Cd4FeOTe2Se2 (C2)

This crystal was built from Cd4FeOSe4 (I-4; itself a constructed crystal) by replacing 50% of the Se by Te in an ordered pattern.

How was it computed?
VASP relaxed the cell in r2SCAN, with PBE PAW potentials (O, Fe, Se, Cd, Te), a 520 eV cutoff, Gaussian smearing of 0.1 eV. A copy was also relaxed with PBEsol (VASP) and the machine-learned potential SevenNet-l3i5.

Computing times, on virtual CPUs of a shared Intel Xeon server
Method | k-points | One run
r2SCAN (VASP) | 6×6×6 | not given
r2SCAN (GPAW) | 6×6×6 | 38 min on 8 CPUs
PBEsol (VASP) | 6×6×6 | not given
TPSS (VASP) | 6×6×6 | not given
SCAN+rVV10 (VASP) | 6×6×6 | not given
HSE06 (VASP) | 4×4×4 | not given
SevenNet-l3i5 | n/a | under 1 s on 1 CPU
PBEsol+DMFT (w2dynamics) | 6×6×6 | not given
One run is the wall time to compute the 10-atom cell from scratch, at fixed geometry with those k-points, plus any analysis of its bands, orbitals and charges, which differs between methods. DMFT's k-points and times are for primitive cells, which can have fewer atoms, and one run covers its bands and all the iterations of its loop.

The spins were started parallel, and another order may lie lower. The k-mesh alone can make changes of about 3% in the density of states, so its trend here is hardly resolved. A review of the runs doubts the density of states and band gap from r2SCAN (VASP), SCAN+rVV10 (VASP) and TPSS (VASP), as the run may have ended in a false, metastable or unconverged electronic or spin state.

Where are the atoms?
The crystal is monoclinic (C2). Its primitive cell in extended XYZ format, in Å:
10
Lattice="-4.6933 4.7031 3.015 4.6933 -4.7031 3.015 4.7242 4.7336 -3.015" pbc="T T T"
O 0.015 4.718 1.495
Fe 0 0 0.202
Se 2.838 5.667 -1.593
Se 1.886 -0.933 1.422
Te 3.868 2.856 1.605
Te 0.856 1.878 4.62
Cd 3.023 0.719 3.227
Cd -0.869 3.063 2.696
Cd 1.702 4.015 0.212
Cd 5.593 1.671 -0.319

What is known of its stability?
At 0 K, SevenNet-l3i5 finds no imaginary vibration in a supercell of 80 atoms. Its r2SCAN energy of mixing from Cd4FeOSe4 and Cd4FeOTe4 in the I-4 structure is +8 meV/atom.

What does the calculation predict?
Method | Formation energy (eV/atom) | Spin moment per atom (μB) | Volume per atom (Å³) | Bulk modulus (GPa)
r2SCAN | −0.598 | 0.40 | 26.79 | n/a
PBEsol | −0.401 | 0.40 | 26.00 | n/a
SevenNet-l3i5 | n/a | n/a | 27.44 | 42

It has no band gap in r2SCAN, and the states at the Fermi level are mainly Fe d. Dynamical mean-field theory (PBEsol+DMFT in w2dynamics; U = 7.2 eV and J = 0.82 eV on Fe d; a static U of 8 eV on O p and 3 eV on Se p and 2 eV on Te p) describes the paramagnet at 600 K. Such results depend on U and J, and some true Mott insulators stay metals. The paramagnet is a bad metal, in which d electrons of Fe scatter too strongly to form quasiparticles, so it has no mass enhancement. It has unscreened d moments of up to 3.3 μB.